Relaxed crystal structures

MgSnAs2 (P-4m2), relaxed in r2SCAN:
{"group": "P-4m2", "cell": {"a": 4.237, "c": 6.135}, "sites": [["Mg", "1a", 0, 0, 0], ["Sn", "1c", 0.5, 0.5, 0.5], ["As", "2g", 0, 0.5, 0.2446]]}

SnGe2Si (Cmcm), relaxed in r2SCAN:
{"group": "Cmcm", "cell": {"a": 8.254, "b": 11.704, "c": 4.132}, "sites": [["Sn", "4c", 0, 0.1909, 0.25], ["Si", "4c", 0, 0.6773, 0.25], ["Ge", "8g", 0.2618, 0.0595, 0.25]]}

SnGe2Si (P-4m2), relaxed in r2SCAN:
{"group": "P-4m2", "cell": {"a": 4.112, "c": 5.857}, "sites": [["Si", "1a", 0, 0, 0], ["Sn", "1c", 0.5, 0.5, 0.5], ["Ge", "2g", 0, 0.5, 0.2259]]}

SnGe2Si (Pna21), relaxed in r2SCAN:
{"group": "Pna2_1", "cell": {"a": 7.085, "b": 8.209, "c": 6.773}, "sites": [["Si", "4a", 0.0765, 0.1261, 0], ["Sn", "4a", 0.0859, 0.6232, 0.0009], ["Ge", "4a", 0.0688, 0.1095, 0.3568], ["Ge", "4a", 0.1009, 0.6411, 0.3915]]}

SnGe2Si (Pna21), relaxed in r2SCAN:
{"group": "Pna2_1", "cell": {"a": 7.099, "b": 8.238, "c": 20.212}, "sites": [["Si", "4a", 0.2408, 0.1249, 0], ["Sn", "4a", 0.2465, 0.6254, 0.0002], ["Ge", "4a", 0.2325, 0.1081, 0.12], ["Ge", "4a", 0.261, 0.6422, 0.1314], ["Si", "4a", 0.5824, 0.6257, 0.168], ["Sn", "4a", 0.5797, 0.1239, 0.1669], ["Ge", "4a", 0.5734, 0.6087, 0.287], ["Ge", "4a", 0.5949, 0.1418, 0.2969], ["Si", "4a", 0.9176, 0.1254, 0.3331], ["Sn", "4a", 0.9192, 0.6242, 0.3343], ["Ge", "4a", 0.9096, 0.1086, 0.452], ["Ge", "4a", 0.935, 0.641, 0.4644]]}

SnGe2Si (C2/c), relaxed in r2SCAN:
{"group": "C2/c", "cell": {"a": 14.257, "b": 8.263, "c": 7.128, "beta": 109.32}, "sites": [["Si", "8f", 0.9088, 0.879, 0.1896], ["Sn", "8f", 0.8983, 0.3713, 0.177], ["Ge", "8f", 0.8359, 0.3609, 0.7869], ["Ge", "8f", 0.8474, 0.8881, 0.8303]]}

SnGe2Si (Pc), relaxed in r2SCAN:
{"group": "Pc", "cell": {"a": 33.727, "b": 8.244, "c": 7.102, "beta": 93.66}, "sites": [["Si", "2a", 0, 0.8757, 0], ["Sn", "2a", -0.0001, 0.3742, 0.0073], ["Ge", "2a", 0.072, 0.8588, 0.0139], ["Ge", "2a", 0.0786, 0.3918, 0.0443], ["Si", "2a", 0.1004, 0.3756, 0.3726], ["Sn", "2a", 0.1003, 0.8738, 0.3696], ["Ge", "2a", 0.1719, 0.3586, 0.3852], ["Ge", "2a", 0.1785, 0.8914, 0.409], ["Si", "2a", 0.2, 0.8749, 0.7388], ["Sn", "2a", 0.2004, 0.3751, 0.739], ["Ge", "2a", 0.2715, 0.8582, 0.7518], ["Ge", "2a", 0.2785, 0.3919, 0.7768], ["Si", "2a", 0.3001, 0.3748, 0.1063], ["Sn", "2a", 0.3, 0.8751, 0.106], ["Ge", "2a", 0.3716, 0.358, 0.1194], ["Ge", "2a", 0.3782, 0.8919, 0.144], ["Si", "2a", 0.3999, 0.8751, 0.4735], ["Sn", "2a", 0.3999, 0.375, 0.4736], ["Ge", "2a", 0.4714, 0.8582, 0.4866], ["Ge", "2a", 0.4781, 0.3918, 0.5115], ["Si", "2a", 0.4998, 0.3751, 0.841], ["Sn", "2a", 0.4998, 0.875, 0.8407], ["Ge", "2a", 0.5713, 0.3582, 0.854], ["Ge", "2a", 0.578, 0.8918, 0.8785], ["Si", "2a", 0.5996, 0.8748, 0.208], ["Sn", "2a", 0.5997, 0.3751, 0.2082], ["Ge", "2a", 0.6711, 0.8579, 0.2212], ["Ge", "2a", 0.678, 0.392, 0.2463], ["Si", "2a", 0.6997, 0.375, 0.5757], ["Sn", "2a", 0.6993, 0.8751, 0.5754], ["Ge", "2a", 0.7713, 0.3582, 0.5887], ["Ge", "2a", 0.7774, 0.8923, 0.6131], ["Si", "2a", 0.7993, 0.8756, 0.9419], ["Sn", "2a", 0.7995, 0.374, 0.9436], ["Ge", "2a", 0.8707, 0.859, 0.9555], ["Ge", "2a", 0.8777, 0.3909, 0.9838], ["Si", "2a", 0.8992, 0.3755, 0.3145], ["Sn", "2a", 0.8996, 0.8744, 0.3082], ["Ge", "2a", 0.9711, 0.3587, 0.3441], ["Ge", "2a", 0.9783, 0.8914, 0.3162]]}
